Relaxed structures: ScAl3N4

In ScAl3N4, every Al atom was replaced by B or Ga. Each began in the structure of ScAl3N4, and the atoms and the lattice relaxed within its symmetry.

ScAl3N4 (P-43m), relaxed in AM05 (VASP):
{"group": "P-43m", "cell": {"a": 4.5}, "sites": [["Al", "3c", 0, 0.5, 0.5], ["N", "4e", 0.2627, 0.2627, 0.7372], ["Sc", "1a", 0, 0, 0]]}

ScAl3N4 (P-43m), relaxed in r2SCAN+SOC (our DFT code):
{"group": "P-43m", "cell": {"a": 4.499}, "sites": [["Al", "3c", 0, 0.5, 0.5], ["N", "4e", 0.2633, 0.2633, 0.7367], ["Sc", "1a", 0, 0, 0]]}

ScB3N4 (P-43m), relaxed in HSE06 (our DFT code):
{"group": "P-43m", "cell": {"a": 3.953}, "sites": [["B", "3c", 0, 0.5, 0.5], ["N", "4e", 0.2801, 0.2801, 0.7199], ["Sc", "1a", 0, 0, 0]]}

ScB3N4 (P-43m), relaxed in r2SCAN (our DFT code):
{"group": "P-43m", "cell": {"a": 3.966}, "sites": [["B", "3c", 0, 0.5, 0.5], ["N", "4e", 0.2801, 0.2801, 0.7199], ["Sc", "1a", 0, 0, 0]]}

ScB3N4 (P-43m), relaxed in AM05 (VASP):
{"group": "P-43m", "cell": {"a": 3.954}, "sites": [["B", "3c", 0, 0.5, 0.5], ["N", "4e", 0.2806, 0.2806, 0.7194], ["Sc", "1a", 0, 0, 0]]}

ScB3N4 (P-43m), relaxed in r2SCAN+SOC (our DFT code):
{"group": "P-43m", "cell": {"a": 3.966}, "sites": [["B", "3c", 0, 0.5, 0.5], ["N", "4e", 0.2801, 0.2801, 0.7199], ["Sc", "1a", 0, 0, 0]]}

ScGa3N4 (P-43m), relaxed in AM05 (VASP):
{"group": "P-43m", "cell": {"a": 4.587}, "sites": [["Ga", "3c", 0, 0.5, 0.5], ["N", "4e", 0.259, 0.259, 0.741], ["Sc", "1a", 0, 0, 0]]}

ScGa3N4 (P-43m), relaxed in r2SCAN+SOC (our DFT code):
{"group": "P-43m", "cell": {"a": 4.594}, "sites": [["Ga", "3c", 0, 0.5, 0.5], ["N", "4e", 0.2591, 0.2591, 0.7409], ["Sc", "1a", 0, 0, 0]]}

ScGa3N4 (P-43m), held on the lattice of ScAl3N4, relaxed in HSE06 (our DFT code):
{"group": "P-43m", "cell": {"a": 4.495}, "sites": [["Ga", "3c", 0, 0.5, 0.5], ["N", "4e", 0.2593, 0.2593, 0.7407], ["Sc", "1a", 0, 0, 0]]}

ScGa3N4 (P-43m), held on the lattice of ScAl3N4, relaxed in PBEsol (our DFT code):
{"group": "P-43m", "cell": {"a": 4.498}, "sites": [["Ga", "3c", 0, 0.5, 0.5], ["N", "4e", 0.2591, 0.2591, 0.7409], ["Sc", "1a", 0, 0, 0]]}

ScGa3N4 (P-43m), held on the lattice of ScAl3N4, relaxed in r2SCAN (our DFT code):
{"group": "P-43m", "cell": {"a": 4.499}, "sites": [["Ga", "3c", 0, 0.5, 0.5], ["N", "4e", 0.2597, 0.2597, 0.7403], ["Sc", "1a", 0, 0, 0]]}

ScGa3N4 (P-43m), held on the lattice of ScAl3N4, relaxed in AM05 (VASP):
{"group": "P-43m", "cell": {"a": 4.5}, "sites": [["Ga", "3c", 0, 0.5, 0.5], ["N", "4e", 0.2595, 0.2595, 0.7405], ["Sc", "1a", 0, 0, 0]]}

ScGa3N4 (P-43m), held on the lattice of ScAl3N4, relaxed in r2SCAN+SOC (our DFT code):
{"group": "P-43m", "cell": {"a": 4.499}, "sites": [["Ga", "3c", 0, 0.5, 0.5], ["N", "4e", 0.2597, 0.2597, 0.7403], ["Sc", "1a", 0, 0, 0]]}
